Relaxed structures from a DFT study of these cases:
- (cyclopentadienyl)trimethoxohafnium adsorbed on a full inhibitor layer of (dimethylamino)trimethylsilane (bound by SiMe3(NMe2) + H* → SiC3H9* + C2H7N; 2.8 per nm²) on amorphous SiO2 with 4.1 OH per nm²
- the reaction O-H* + HfCp(OMe)3 → O-Hf(C5H5)(OMe)2* + MeOH (HfCp(OMe)3 = (cyclopentadienyl)trimethoxohafnium) at a full inhibitor layer of (dimethylamino)trimethylsilane (bound by SiMe3(NMe2) + H* → SiC3H9* + C2H7N; 2.8 per nm²) on amorphous SiO2 with 4.1 OH per nm²
- the reaction O-[C3H9Si]* + HfCp(OMe)3 → O-Hf(C5H5)(OMe)2* + [C3H9Si]OMe (HfCp(OMe)3 = (cyclopentadienyl)trimethoxohafnium) at a full inhibitor layer of (dimethylamino)trimethylsilane (bound by SiMe3(NMe2) + H* → SiC3H9* + C2H7N; 2.8 per nm²) on amorphous SiO2 with 4.1 OH per nm²
- (cyclopentadienyl)trimethoxohafnium adsorbed on a full inhibitor layer of (dimethylamino)trimethylsilane (bound by SiMe3(NMe2) + H* → SiC3H9* + C2H7N; 2.8 per nm²), less one molecule per cell, on amorphous SiO2 with 4.1 OH per nm²
- the reaction O-H* + HfCp(OMe)3 → O-Hf(C5H5)(OMe)2* + MeOH (HfCp(OMe)3 = (cyclopentadienyl)trimethoxohafnium) at a full inhibitor layer of (dimethylamino)trimethylsilane (bound by SiMe3(NMe2) + H* → SiC3H9* + C2H7N; 2.8 per nm²), less one molecule per cell, on amorphous SiO2 with 4.1 OH per nm²
- the reaction O-[C3H9Si]* + HfCp(OMe)3 → O-Hf(C5H5)(OMe)2* + [C3H9Si]OMe (HfCp(OMe)3 = (cyclopentadienyl)trimethoxohafnium) at a full inhibitor layer of (dimethylamino)trimethylsilane (bound by SiMe3(NMe2) + H* → SiC3H9* + C2H7N; 2.8 per nm²), less one molecule per cell, on amorphous SiO2 with 4.1 OH per nm²

They can include metastable forms and reference structures, such as a clean host or a free molecule. Learned potentials proposed many of the starting structures, and made any amorphous part.

A slab (C20H58HfO63Si33), relaxed in r2SCAN+rVV10 with the first 34 atoms held:
175
Lattice="12.0481 0 0 -0.1842 12.0409 0 0 0 32.5" pbc="T T F"
H 6.495 8.504 6
H 1.397 2.37 6.221
H 5.891 4.253 6.189
H 11.44 11.547 6.236
O 0.269 11.591 6.618
O 0.771 2.226 6.933
O 8.161 3.645 7.092
H 10.633 4.226 7.212
Si 6.606 3.958 7.436
Si 6.571 8.685 7.449
Si 0.771 0.764 7.654
O 7.192 10.182 7.744
H 2.94 4.14 7.884
Si 9.444 3.98 8.027
O 5.941 2.668 8.148
O 7.549 7.546 8.092
O 5.076 8.57 8.086
O 2.237 0.405 8.21
O 6.488 5.182 8.481
O 9.145 0.083 8.704
O 11.695 0.874 8.784
O 9.067 5.368 8.81
O 3.884 10.753 8.875
O 9.703 2.679 8.951
Si 7.654 6.183 8.968
Si 7.948 10.878 9.001
Si 3.326 0.06 9.347
Si 10.2 1.178 9.301
Si 4.285 9.267 9.312
O 8.806 9.659 9.647
O 2.968 8.441 9.835
O 6.863 11.426 10.101
O 5.329 9.28 10.562
O 2.308 11.819 10.685
Si 3.011 4.297 9.329
O 3.03 5.894 9.456
O 4.473 1.161 9.663
Si 5.359 2.516 9.658
O 4.375 3.74 9.991
O 1.797 3.599 10.148
O 7.294 6.453 10.515
Si 2.853 7.018 10.571
O 6.548 2.64 10.76
O 10.34 1.098 10.909
Si 9.212 9.488 11.213
O 1.408 6.763 11.267
O 10.686 10.037 11.508
O 11.749 3.257 11.58
O 4.139 7.034 11.579
Si 1.318 3.312 11.673
O 9.021 7.968 11.695
Si 7.111 11.479 11.72
O 9.053 3.178 11.765
Si 10.459 2.357 11.938
Si 7.685 7.084 11.936
Si 4.98 8.397 11.913
Si 7.606 2.463 11.97
Si 1.999 0.29 12.13
O 7.904 0.879 12.07
O 8.194 10.366 12.096
O 1.987 1.922 12.212
O 0.314 11.836 12.386
O 6.423 7.97 12.517
O 1.748 4.567 12.638
Si 1.191 6.103 12.744
Si 11.386 10.639 12.837
O 5.908 11.236 12.784
O 4.016 9.251 12.879
O 8.006 5.973 13.047
O 2.753 11.611 13.239
O 10.694 1.85 13.446
O 7.067 2.872 13.444
O 11.747 6.06 13.373
O 0.196 9.385 13.397
O 1.949 7.207 13.679
Si 3.359 10.279 13.943
O 10.323 11.304 13.887
Si 1.14 8.471 14.353
Si 5.909 11.341 14.428
Si 10.205 0.751 14.529
Si 8.351 6.22 14.623
H 4.338 3.322 14.705
O 9.751 7.034 14.739
H 6.746 7.762 14.743
O 6.075 0.862 14.825
O 8.653 1.139 14.837
Si 7.257 1.957 14.786
H 4.964 4.973 14.809
Si 11.267 6.503 14.886
O 2.289 9.483 14.855
H 1.914 1.114 15.016
O 4.503 10.755 14.96
O 7.086 10.528 15.152
O 7.144 7.08 15.296
C 4.534 4.152 15.39
O 8.633 4.871 15.421
O 0.136 7.764 15.403
H 7.969 4.208 15.676
H 1.324 2.575 15.806
H 3.568 4.484 15.778
O 10.968 0.865 15.93
O 11.456 5.289 15.912
C 1.647 1.544 15.983
H 0.042 10.288 15.99
O 7.03 2.926 16.063
H 3.806 7.644 16.19
H 2.451 6.502 16.289
H 9.27 8.704 16.301
H 9.855 10.358 16.404
H 2.556 1.571 16.586
Si 0.296 0.577 16.819
Si 5.658 3.613 16.77
C 9.164 9.64 16.846
Si 7.453 10.321 16.779
C 3.188 7.057 16.879
C 0.416 10.789 16.882
H 1.476 10.555 16.984
H 10.252 2.772 17.187
H 6.217 8.198 17.193
H 4.615 1.44 17.285
H 6.611 5.864 17.291
H 8.385 0.595 17.37
H 3.839 6.333 17.383
H 5.162 9.602 17.415
Si 11.177 5.066 17.541
H 6.639 0.416 17.587
C 6.174 9.219 17.57
H 9.018 3.926 17.671
H -0.099 10.342 17.736
C 7.414 11.949 17.688
C 4.841 2.347 17.846
C 10.048 3.621 17.839
H 1.387 4.043 17.801
H 9.405 6.772 17.818
O 2.548 7.885 17.799
H 3.645 11.507 17.818
C 6.27 4.993 17.852
H 9.478 9.474 17.88
H 11.012 7.48 18.096
H 3.899 2.746 18.235
C 0.808 4.814 18.315
H 1.366 5.751 18.265
C 10.393 6.594 18.251
H 7.086 4.642 18.488
H 5.463 5.309 18.517
C 0.047 1.114 18.585
H 6.355 9.194 18.65
H 5.468 2.079 18.699
H 0.159 2.182 18.759
H 7.561 11.747 18.754
H 11.105 0.81 18.937
H 10.135 3.281 18.874
C 3.552 11.554 18.911
H 3.216 0.441 19.169
H 0.784 0.583 19.196
H 10.262 6.47 19.33
H 4.565 11.606 19.332
H 0.722 4.529 19.368
O 2.857 10.455 19.394
Hf 2.353 8.609 19.574
H 5.257 7.339 19.662
H 3.25 5.56 19.851
O 0.449 8.704 19.899
H 10.472 8.851 20.169
C 4.426 7.391 20.349
C 3.369 6.452 20.449
C 11.405 8.896 20.741
H 11.453 9.873 21.235
C 4.183 8.422 21.283
C 2.472 6.907 21.44
H 4.794 9.299 21.434
H 11.361 8.121 21.517
H 1.55 6.426 21.732
C 2.969 8.131 21.953
H 2.504 8.735 22.717

A slab (C20H58HfO63Si33), relaxed in r2SCAN+rVV10 with the first 34 atoms held:
175
Lattice="12.0481 0 0 -0.1842 12.0409 0 0 0 32.5" pbc="T T F"
H 6.495 8.504 6
H 1.397 2.37 6.221
H 5.891 4.253 6.189
H 11.44 11.547 6.236
O 0.269 11.591 6.618
O 0.771 2.226 6.933
O 8.161 3.645 7.092
H 10.633 4.226 7.212
Si 6.606 3.958 7.436
Si 6.571 8.685 7.449
Si 0.771 0.764 7.654
O 7.192 10.182 7.744
H 2.94 4.14 7.884
Si 9.444 3.98 8.027
O 5.941 2.668 8.148
O 7.549 7.546 8.092
O 5.076 8.57 8.086
O 2.237 0.405 8.21
O 6.488 5.182 8.481
O 9.145 0.083 8.704
O 11.695 0.874 8.784
O 9.067 5.368 8.81
O 3.884 10.753 8.875
O 9.703 2.679 8.951
Si 7.654 6.183 8.968
Si 7.948 10.878 9.001
Si 3.326 0.06 9.347
Si 10.2 1.178 9.301
Si 4.285 9.267 9.312
O 8.806 9.659 9.647
O 2.968 8.441 9.835
O 6.863 11.426 10.101
O 5.329 9.28 10.562
O 2.308 11.819 10.685
Si 3.005 4.299 9.33
O 3.013 5.895 9.459
O 4.471 1.162 9.664
Si 5.356 2.519 9.657
O 4.37 3.743 9.99
O 1.792 3.604 10.155
O 7.3 6.459 10.515
Si 2.852 7.02 10.576
O 6.547 2.649 10.756
O 10.333 1.098 10.91
Si 9.213 9.492 11.213
O 1.413 6.777 11.288
O 10.687 10.044 11.501
O 11.749 3.25 11.589
O 4.144 7.029 11.575
Si 1.317 3.315 11.68
O 9.021 7.974 11.708
Si 7.11 11.481 11.716
O 9.05 3.178 11.771
Si 10.454 2.354 11.942
Si 7.689 7.08 11.943
Si 4.982 8.393 11.912
Si 7.598 2.47 11.971
Si 2.002 0.298 12.128
O 7.889 0.885 12.072
O 8.201 10.377 12.096
O 2.003 1.931 12.216
O 0.306 11.87 12.372
O 6.421 7.959 12.526
O 1.733 4.573 12.65
Si 1.187 6.112 12.76
Si 11.395 10.659 12.819
O 5.901 11.219 12.763
O 4.003 9.236 12.877
O 8.011 5.955 13.039
O 2.747 11.599 13.233
O 10.688 1.844 13.449
O 7.047 2.882 13.439
O 11.736 6.086 13.379
O 0.245 9.42 13.351
O 1.943 7.205 13.713
Si 3.361 10.272 13.942
O 10.336 11.3 13.891
Si 1.141 8.496 14.339
Si 5.917 11.332 14.405
Si 10.181 0.747 14.525
Si 8.347 6.131 14.628
O 6.055 0.854 14.79
O 8.628 1.136 14.809
Si 7.232 1.954 14.773
H 4.128 3.111 14.772
H 4.865 4.719 14.785
O 9.721 6.987 14.766
H 6.653 7.56 14.763
Si 11.262 6.54 14.892
O 2.29 9.492 14.878
O 4.518 10.738 14.947
H 1.896 0.763 15.045
O 7.119 10.543 15.116
O 7.106 6.923 15.327
C 4.401 3.953 15.413
O 8.664 4.758 15.376
O 0.088 7.846 15.375
H 1.345 2.359 15.544
H 7.981 4.163 15.735
H 3.474 4.37 15.817
O 10.905 0.867 15.945
C 1.624 1.368 15.912
O 11.541 5.375 15.95
O 6.98 2.885 16.075
H 9.766 9.679 16.142
H -0.057 10.24 16.121
H 2.524 1.47 16.521
H 8.872 8.277 16.714
Si 7.45 10.29 16.744
Si 0.222 0.568 16.837
Si 5.546 3.436 16.783
C 9.031 9.342 16.875
H 5.935 8.359 17.049
C 0.282 10.775 17.007
H 1.335 10.526 17.157
H 4.654 1.161 17.27
H 6.401 5.705 17.289
H 5.076 9.883 17.327
H 8.733 0.405 17.356
H 1.429 3.573 17.422
H 6.98 0.538 17.511
C 6.021 9.358 17.483
H 10.058 3.291 17.556
Si 11.621 5.232 17.605
C 7.645 11.909 17.649
H 2.012 5.217 17.718
C 4.823 2.081 17.834
C 6.052 4.849 17.869
H 9.458 9.482 17.871
H 11.766 10.374 17.852
C 1.24 4.489 17.981
H 9.257 4.79 18.014
C 10.168 4.202 18.149
H 4.021 7.191 18.148
H 0.315 7.542 18.15
H 3.864 2.411 18.244
H 10.6 7.427 18.164
C 11.522 6.902 18.424
H 6.853 4.544 18.548
H 5.216 5.182 18.488
C 12.023 1.234 18.555
H 11.933 2.314 18.613
H 6.178 9.243 18.558
H 5.48 1.852 18.677
H 2.975 9.591 18.684
H 7.713 11.689 18.719
H 7.619 7.158 18.8
H 11.123 0.794 18.993
H 1.348 4.271 19.046
C 3.439 7.444 19.021
H 0.824 0.931 19.175
H 10.238 3.925 19.204
H 5.044 11.473 19.243
C 2.885 8.711 19.304
H 11.541 6.777 19.511
C 7.633 7.254 19.892
C 3.132 6.583 20.106
H 3.424 5.547 20.2
H 8.294 8.09 20.152
H 8.064 6.337 20.307
C 4.778 11.433 20.306
O 6.351 7.463 20.392
H 3.711 11.674 20.399
C 2.227 8.637 20.555
H 5.53 0.172 20.825
O 5.067 10.184 20.849
C 2.373 7.321 21.046
Hf 4.722 8.29 20.999
H 1.722 9.45 21.056
H 2.002 6.95 21.989
O 4.709 7.978 22.895
H 3.192 7.418 24.172
C 4.256 7.687 24.176
H 4.817 6.849 24.603
H 4.383 8.553 24.834

A slab (C20H58HfO63Si33), relaxed in r2SCAN+rVV10 with the first 34 atoms held:
175
Lattice="12.0481 0 0 -0.1842 12.0409 0 0 0 32.5" pbc="T T F"
H 6.495 8.504 6
H 1.397 2.37 6.221
H 5.891 4.253 6.189
H 11.44 11.547 6.236
O 0.269 11.591 6.618
O 0.771 2.226 6.933
O 8.161 3.645 7.092
H 10.633 4.226 7.212
Si 6.606 3.958 7.436
Si 6.571 8.685 7.449
Si 0.771 0.764 7.654
O 7.192 10.182 7.744
H 2.94 4.14 7.884
Si 9.444 3.98 8.027
O 5.941 2.668 8.148
O 7.549 7.546 8.092
O 5.076 8.57 8.086
O 2.237 0.405 8.21
O 6.488 5.182 8.481
O 9.145 0.083 8.704
O 11.695 0.874 8.784
O 9.067 5.368 8.81
O 3.884 10.753 8.875
O 9.703 2.679 8.951
Si 7.654 6.183 8.968
Si 7.948 10.878 9.001
Si 3.326 0.06 9.347
Si 10.2 1.178 9.301
Si 4.285 9.267 9.312
O 8.806 9.659 9.647
O 2.968 8.441 9.835
O 6.863 11.426 10.101
O 5.329 9.28 10.562
O 2.308 11.819 10.685
Si 3.008 4.299 9.328
O 3.023 5.895 9.453
O 4.472 1.161 9.663
Si 5.357 2.517 9.658
O 4.372 3.741 9.992
O 1.791 3.603 10.145
O 7.3 6.461 10.515
Si 2.854 7.018 10.571
O 6.546 2.644 10.76
O 10.337 1.101 10.91
Si 9.213 9.492 11.213
O 1.409 6.769 11.27
O 10.682 10.059 11.497
O 11.745 3.26 11.579
O 4.144 7.028 11.574
Si 1.314 3.316 11.671
O 9.028 7.971 11.705
Si 7.107 11.476 11.721
O 9.044 3.178 11.777
Si 10.454 2.361 11.94
Si 7.691 7.083 11.941
Si 4.982 8.393 11.911
Si 7.596 2.463 11.976
Si 2.008 0.297 12.131
O 7.893 0.879 12.071
O 8.194 10.366 12.097
O 1.992 1.929 12.208
O 0.323 11.846 12.394
O 6.422 7.96 12.524
O 1.742 4.571 12.637
Si 1.189 6.107 12.744
Si 11.386 10.651 12.828
O 5.91 11.219 12.787
O 4.006 9.242 12.87
O 8.011 5.957 13.036
O 2.776 11.62 13.232
O 10.698 1.854 13.445
O 7.038 2.865 13.445
O 11.741 6.067 13.368
O 0.19 9.385 13.368
O 1.942 7.209 13.685
Si 3.364 10.278 13.935
O 10.33 11.312 13.89
Si 1.13 8.483 14.336
Si 5.917 11.32 14.432
Si 10.197 0.76 14.527
Si 8.355 6.126 14.622
O 6.063 0.842 14.824
O 8.641 1.141 14.815
Si 7.237 1.945 14.784
H 4.188 3.251 14.846
O 9.736 6.971 14.763
H 6.68 7.58 14.799
O 2.272 9.5 14.837
H 4.892 4.872 14.937
Si 11.273 6.505 14.886
H 1.941 0.993 15.015
O 4.516 10.719 14.958
O 7.109 10.529 15.155
O 7.125 6.918 15.339
O 8.672 4.745 15.354
O 0.112 7.796 15.386
C 4.451 4.064 15.528
H 1.324 2.519 15.645
H 7.991 4.143 15.707
O 10.941 0.89 15.937
C 1.645 1.513 15.929
O 11.532 5.311 15.922
H 3.52 4.437 15.965
H 0.059 10.321 15.952
O 7.004 2.887 16.082
H 9.875 9.973 16.122
H 3.941 7.927 16.187
H 2.574 6.807 16.314
H 2.539 1.599 16.548
H 9.098 8.435 16.46
Si 0.283 0.593 16.805
Si 5.621 3.48 16.849
C 9.17 9.47 16.786
Si 7.528 10.31 16.766
C 3.354 7.322 16.886
C 0.389 10.806 16.869
H 1.444 10.567 17.017
H 6.161 8.285 17.19
H 8.706 0.495 17.318
H 4.665 1.227 17.345
H 10.197 2.971 17.343
H 4.02 6.564 17.318
H 6.621 5.696 17.4
H 6.958 0.514 17.572
H 1.497 3.729 17.578
Si 11.46 5.109 17.571
C 6.217 9.29 17.611
H 5.226 9.747 17.553
H 11.883 10.352 17.691
C 7.672 11.943 17.659
H 9.168 4.32 17.814
H 9.592 9.486 17.794
C 4.874 2.143 17.903
H 1.806 5.431 17.95
O 2.786 8.124 17.875
C 10.143 3.86 17.974
C 6.227 4.844 17.959
C 1.121 4.597 18.121
H 10.031 7.057 18.124
H 11.74 7.52 18.126
H 3.93 2.498 18.33
C 11.037 6.726 18.392
C 0.05 1.142 18.569
H 7.008 4.468 18.625
H 5.411 5.205 18.591
H 5.534 1.892 18.735
H 0.083 2.217 18.728
H 6.471 9.194 18.672
H 7.82 11.731 18.724
H 11.144 0.768 18.952
H 10.204 3.544 19.019
H 0.845 0.68 19.165
H 1.14 4.363 19.189
H 5.365 11.482 19.418
H 11.061 6.608 19.48
H 3.377 5.697 19.616
Hf 2.645 8.774 19.688
O 3.632 10.43 19.727
H 10.812 9.329 19.83
O 0.811 9.334 19.898
C 4.588 11.335 20.175
H 5.394 7.333 20.306
H 4.312 0.267 20.382
C 3.346 6.458 20.381
C 11.636 9.489 20.537
C 4.406 7.323 20.743
H 11.54 10.5 20.952
H 1.244 6.327 21.105
H 5.073 10.984 21.097
C 2.219 6.79 21.165
H 11.516 8.767 21.357
C 3.934 8.181 21.768
C 2.585 7.855 22.027
H 4.5 8.964 22.249
H 1.938 8.345 22.74

A slab (C12H44O60Si33), relaxed in r2SCAN+rVV10 with the first 34 atoms held:
149
Lattice="12.0481 0 0 -0.1842 12.0409 0 0 0 27.5" pbc="T T F"
H 6.495 8.504 6
H 1.397 2.37 6.221
H 5.891 4.253 6.189
H 11.44 11.547 6.235
O 0.269 11.591 6.618
O 0.771 2.226 6.933
O 8.161 3.645 7.092
H 10.633 4.226 7.212
Si 6.606 3.958 7.436
Si 6.571 8.685 7.449
Si 0.771 0.764 7.654
O 7.192 10.182 7.743
H 2.94 4.14 7.884
Si 9.444 3.98 8.027
O 5.941 2.668 8.148
O 7.549 7.546 8.092
O 5.076 8.57 8.086
O 2.237 0.405 8.21
O 6.488 5.182 8.481
O 9.145 0.083 8.704
O 11.695 0.874 8.784
O 9.067 5.368 8.81
O 3.884 10.753 8.875
O 9.703 2.679 8.951
Si 7.654 6.183 8.968
Si 7.948 10.878 9
Si 3.326 0.06 9.347
Si 10.2 1.178 9.301
Si 4.285 9.267 9.312
O 8.806 9.659 9.647
O 2.968 8.441 9.835
O 6.863 11.426 10.101
O 5.329 9.28 10.562
O 2.308 11.819 10.685
Si 3.017 4.3 9.327
O 3.043 5.895 9.465
O 4.472 1.159 9.66
Si 5.36 2.511 9.66
O 4.374 3.735 9.994
O 1.791 3.611 10.138
O 7.316 6.46 10.518
Si 2.862 7.023 10.575
O 6.543 2.623 10.769
O 10.349 1.093 10.905
Si 9.182 9.485 11.223
O 1.413 6.772 11.268
O 10.649 10.058 11.511
O 11.744 3.278 11.577
O 4.128 7.049 11.6
O 9.047 3.177 11.746
Si 1.317 3.325 11.663
O 9.024 7.967 11.731
Si 7.098 11.493 11.718
Si 10.456 2.361 11.911
Si 4.991 8.402 11.929
Si 7.603 2.453 11.98
Si 7.692 7.066 11.962
Si 1.974 0.306 12.111
O 7.939 0.876 12.067
O 8.149 10.35 12.102
O 1.983 1.937 12.203
O 0.272 11.888 12.332
O 6.425 7.939 12.518
O 1.758 4.575 12.632
Si 1.209 6.111 12.74
Si 11.377 10.679 12.81
O 5.867 11.315 12.756
O 4.035 9.268 12.906
O 8.032 5.907 13.013
O 2.688 11.598 13.224
O 0.234 9.443 13.341
O 10.695 1.883 13.432
O 11.761 6.043 13.368
O 7.06 2.857 13.451
O 1.931 7.227 13.693
Si 3.342 10.302 13.945
O 10.343 11.329 13.898
H 10.156 3.869 14.233
Si 1.128 8.515 14.323
Si 5.888 11.376 14.406
Si 10.231 0.779 14.533
Si 8.638 5.587 14.481
O 9.3 4.107 14.596
Si 7.312 1.997 14.827
O 9.75 6.724 14.838
O 6.153 0.87 14.862
O 8.691 1.145 14.875
Si 11.339 6.476 14.902
O 2.272 9.506 14.881
O 4.449 10.873 14.945
H 4.153 3.09 14.953
H 5.819 7.565 15.044
O 6.998 10.431 15.073
H 4.748 4.737 15.203
H 1.948 0.376 15.325
O 0.066 7.846 15.345
O 7.479 5.605 15.599
C 4.362 3.849 15.712
O 11.065 0.963 15.883
H 7.335 4.698 15.921
O 11.758 5.317 15.929
C 5.597 8.061 15.989
H 4.578 8.451 15.953
H 9.193 8.847 15.998
O 7.03 2.931 16.122
H 11.463 10.098 16.117
H 3.413 4.119 16.18
C 1.805 0.769 16.333
H 1.981 1.846 16.283
Si 6.81 9.413 16.394
H 5.634 7.291 16.762
C 8.499 8.781 16.835
Si 0.112 0.338 16.959
H 2.58 0.328 16.963
Si 5.588 3.218 16.96
H 4.777 0.889 17.094
H 8.448 7.733 17.138
C 11.764 10.536 17.068
H 10.156 3.179 17.35
H 0.645 10.052 17.378
H 1.449 3.485 17.63
H 9.249 4.658 17.648
Si 11.645 5.152 17.585
H 8.91 9.359 17.666
H 5.136 10.74 17.684
C 5.006 1.677 17.809
H 6.376 5.422 17.846
H 10.995 10.268 17.795
C 6.156 10.388 17.843
C 10.149 4.104 17.929
H 2.018 5.126 17.951
H 10.594 7.374 17.968
C 1.211 4.415 18.149
H 6.789 11.252 18.059
H 0.289 7.451 18.204
C 6.008 4.483 18.26
H 4.099 1.896 18.379
C 11.453 6.831 18.367
H 5.756 1.301 18.508
C 11.811 1.055 18.64
H 11.991 2.126 18.707
H 6.155 9.751 18.733
H 10.77 0.87 18.917
H 6.77 4.09 18.939
H 5.118 4.704 18.856
H 10.067 3.849 18.988
H 1.206 4.21 19.222
H 0.395 0.559 19.383
H 11.306 6.728 19.446

A slab (C12H44O60Si33), relaxed in r2SCAN+rVV10 with the first 34 atoms held:
149
Lattice="12.0481 0 0 -0.1842 12.0409 0 0 0 27.5" pbc="T T F"
H 6.495 8.504 6
H 1.397 2.37 6.221
H 5.891 4.253 6.189
H 11.44 11.547 6.235
O 0.269 11.591 6.618
O 0.771 2.226 6.933
O 8.161 3.645 7.092
H 10.633 4.226 7.212
Si 6.606 3.958 7.436
Si 6.571 8.685 7.449
Si 0.771 0.764 7.654
O 7.192 10.182 7.743
H 2.94 4.14 7.884
Si 9.444 3.98 8.027
O 5.941 2.668 8.148
O 7.549 7.546 8.092
O 5.076 8.57 8.086
O 2.237 0.405 8.21
O 6.488 5.182 8.481
O 9.145 0.083 8.704
O 11.695 0.874 8.784
O 9.067 5.368 8.81
O 3.884 10.753 8.875
O 9.703 2.679 8.951
Si 7.654 6.183 8.968
Si 7.948 10.878 9
Si 3.326 0.06 9.347
Si 10.2 1.178 9.301
Si 4.285 9.267 9.312
O 8.806 9.659 9.647
O 2.968 8.441 9.835
O 6.863 11.426 10.101
O 5.329 9.28 10.562
O 2.308 11.819 10.685
Si 3.004 4.3 9.329
O 3.018 5.896 9.458
O 4.472 1.162 9.663
Si 5.356 2.519 9.658
O 4.368 3.741 9.989
O 1.789 3.609 10.152
O 7.301 6.462 10.515
Si 2.853 7.02 10.575
O 6.545 2.651 10.758
O 10.333 1.099 10.909
Si 9.213 9.492 11.213
O 1.414 6.773 11.284
O 10.687 10.05 11.492
O 11.748 3.25 11.59
O 4.145 7.03 11.575
Si 1.316 3.317 11.678
O 9.023 7.975 11.708
Si 7.11 11.48 11.717
O 9.048 3.178 11.771
Si 10.453 2.355 11.943
Si 7.691 7.081 11.943
Si 4.982 8.394 11.913
Si 7.597 2.469 11.973
Si 2.003 0.301 12.127
O 7.889 0.885 12.067
O 8.202 10.377 12.096
O 2.005 1.933 12.212
O 0.305 11.875 12.366
O 6.421 7.957 12.528
O 1.735 4.573 12.648
Si 1.189 6.111 12.758
Si 11.398 10.66 12.81
O 5.907 11.218 12.773
O 4.003 9.24 12.875
O 8.018 5.95 13.033
O 2.747 11.605 13.235
O 0.253 9.42 13.328
O 10.686 1.841 13.448
O 7.047 2.874 13.444
O 11.738 6.083 13.377
O 1.944 7.205 13.711
Si 3.36 10.276 13.941
O 10.341 11.295 13.887
Si 1.142 8.501 14.327
Si 5.915 11.327 14.416
Si 10.182 0.741 14.521
Si 8.358 6.111 14.622
O 6.057 0.85 14.802
O 8.626 1.117 14.802
Si 7.237 1.946 14.778
H 4.173 3.142 14.784
H 4.91 4.75 14.814
O 9.725 6.977 14.769
H 6.645 7.515 14.777
Si 11.269 6.543 14.888
O 2.284 9.498 14.871
H 1.886 0.838 15.037
O 4.513 10.737 14.951
O 7.104 10.529 15.138
O 7.113 6.884 15.333
C 4.443 3.979 15.434
O 8.695 4.732 15.352
O 0.082 7.861 15.36
H 1.314 2.419 15.56
H 8.017 4.142 15.728
H 3.514 4.392 15.837
O 10.905 0.865 15.941
C 1.612 1.428 15.914
O 11.576 5.388 15.954
O 7.005 2.878 16.083
H 0.026 10.278 16.114
H 9.754 9.661 16.185
H 2.515 1.537 16.516
H 8.848 8.253 16.725
Si 0.225 0.601 16.838
Si 5.583 3.446 16.802
Si 7.427 10.269 16.766
C 9.005 9.315 16.899
H 5.802 8.406 16.986
C 0.304 10.812 17.022
H 1.347 10.571 17.245
H 4.666 1.178 17.261
H 6.528 5.678 17.333
H 8.723 0.382 17.357
H 6.971 0.521 17.517
H 1.45 3.598 17.505
C 5.999 9.338 17.519
H 5.084 9.933 17.518
H 10.028 3.418 17.605
Si 11.664 5.297 17.612
H 2.058 5.239 17.738
C 7.635 11.892 17.66
C 4.841 2.089 17.838
H 11.731 10.41 17.826
C 6.094 4.852 17.898
H 9.414 9.445 17.905
C 1.269 4.538 18.025
H 10.736 7.561 18.049
H 9.297 4.943 18.085
H 0.447 7.585 18.103
H 3.881 2.427 18.238
C 10.189 4.322 18.195
H 5.225 5.239 18.436
C 11.614 6.998 18.369
C 11.991 1.283 18.545
H 11.831 2.356 18.574
H 6.821 4.516 18.642
H 6.234 9.08 18.556
H 5.481 1.841 18.687
H 7.708 11.687 18.732
H 11.118 0.799 18.992
H 1.363 4.356 19.098
H 0.805 1.053 19.178
H 10.275 4.041 19.248
H 11.576 6.914 19.459
